Relaxed surfaces of ScRuSi (P-62m)

Miller indices refer to the conventional cell with roughly a = 6.9 Å, c = 3.4 Å. A slab's termination, or an adsorbate's site, needn't be the most stable one. Unless it was free, the lattice is the bulk crystal's, which may come from another functional.

A (10-11) slab (9 Ru, 9 Sc and 9 Si atoms), relaxed in r2SCAN with the first 14 atoms held:
27
Lattice="6.894 0 0 3.447 6.8492 0 0 0 23.2316" pbc="T T F"
Sc 9.262 5.025 6.139
Ru 5.138 0.576 6.819
Sc 5.468 3.475 6.823
Si 6.823 5.785 7.188
Ru 4.362 6.193 7.369
Sc 2.831 1.546 7.886
Si 7.026 1.586 7.886
Si 3.425 4.105 8.366
Ru 7.751 3.754 8.643
Sc 8.959 6.408 9.126
Ru 5.16 2.467 9.416
Sc 5.512 5.376 9.706
Ru 0.867 1.158 10.152
Si 3.447 0.733 10.391
Sc 2.78 3.306 10.889
Si 6.917 3.323 10.886
Si 3.486 5.874 11.398
Ru 7.788 5.485 11.617
Sc 5.491 1.224 11.993
Ru 5.149 4.154 12.344
Sc 2.036 0.305 12.702
Ru 7.806 2.881 13.112
Si 3.544 2.53 13.474
Si 6.835 4.969 13.809
Sc 2.702 5.164 13.818
Ru 4.447 0.356 14.217
Si 6.42 1.572 14.454

A (10-11) slab (9 Ru, 9 Sc and 9 Si atoms), relaxed in r2SCAN with the first 14 atoms held:
27
Lattice="6.894 0 0 3.447 6.8492 0 0 0 23.2316" pbc="T T F"
Si 6.403 1.53 6.272
Ru 4.427 0.317 6.522
Si 6.812 4.928 6.929
Sc 2.684 5.126 6.934
Si 3.516 2.489 7.269
Ru 7.781 2.837 7.624
Sc 2.017 0.261 8.045
Ru 5.122 4.123 8.395
Sc 5.478 1.197 8.731
Ru 7.761 5.422 9.126
Si 3.447 5.847 9.365
Sc 2.764 3.29 9.853
Si 6.894 3.29 9.853
Si 3.447 0.733 10.34
Ru 0.886 1.158 10.547
Sc 5.491 5.315 11.081
Ru 5.177 2.418 11.341
Sc 8.932 6.325 11.634
Ru 7.752 3.705 12.107
Si 3.421 4.042 12.402
Si 7.03 1.518 12.825
Sc 2.835 1.487 12.861
Ru 4.357 6.132 13.398
Si 6.818 5.725 13.593
Ru 5.146 0.508 13.928
Sc 5.478 3.4 13.926
Sc 9.269 4.971 14.631

A (10-11) slab with H added as an adsorbate (1 H, 9 Ru, 9 Sc and 9 Si atoms), relaxed in r2SCAN with the first 14 atoms held:
28
Lattice="6.894 0 0 3.447 6.8492 0 0 0 23.2316" pbc="T T F"
Si 6.403 1.53 6.272
Ru 4.427 0.317 6.522
Si 6.812 4.928 6.929
Sc 2.684 5.126 6.934
Si 3.516 2.489 7.269
Ru 7.781 2.837 7.624
Sc 2.017 0.261 8.045
Ru 5.122 4.123 8.395
Sc 5.478 1.197 8.731
Ru 7.761 5.422 9.126
Si 3.447 5.847 9.365
Sc 2.764 3.29 9.853
Si 6.894 3.29 9.853
Si 3.447 0.733 10.34
Ru 0.89 1.152 10.539
Sc 5.498 5.322 11.081
Ru 5.182 2.411 11.342
Sc 8.948 6.34 11.631
Ru 7.76 3.712 12.086
Si 3.409 4.071 12.366
Si 7.057 1.539 12.834
Sc 2.881 1.52 12.917
Ru 4.348 6.133 13.368
Si 6.86 5.747 13.541
Sc 5.453 3.44 13.914
Ru 5.2 0.578 13.966
Sc 9.253 4.956 14.61
H 4.151 1.844 14.652

A (10-11) slab with H added as an adsorbate (1 H, 9 Ru, 9 Sc and 9 Si atoms), relaxed in r2SCAN with the first 14 atoms held:
28
Lattice="6.894 0 0 3.447 6.8492 0 0 0 23.2316" pbc="T T F"
Si 6.403 1.53 6.272
Ru 4.427 0.317 6.522
Si 6.812 4.928 6.929
Sc 2.684 5.126 6.934
Si 3.516 2.489 7.269
Ru 7.781 2.837 7.624
Sc 2.017 0.261 8.045
Ru 5.122 4.123 8.395
Sc 5.478 1.197 8.731
Ru 7.761 5.422 9.126
Si 3.447 5.847 9.365
Sc 2.764 3.29 9.853
Si 6.894 3.29 9.853
Si 3.447 0.733 10.34
Ru 0.89 1.158 10.543
Sc 5.493 5.327 11.063
Ru 5.166 2.411 11.353
Sc 8.943 6.338 11.628
Ru 7.77 3.738 12.085
Si 3.431 4.069 12.4
Si 7.03 1.548 12.791
Sc 2.852 1.521 12.86
Ru 4.364 6.151 13.377
Si 6.811 5.77 13.512
Sc 5.494 3.424 13.935
Ru 5.192 0.641 13.998
Sc 9.222 5.025 14.597
H 8.777 6.805 15.537
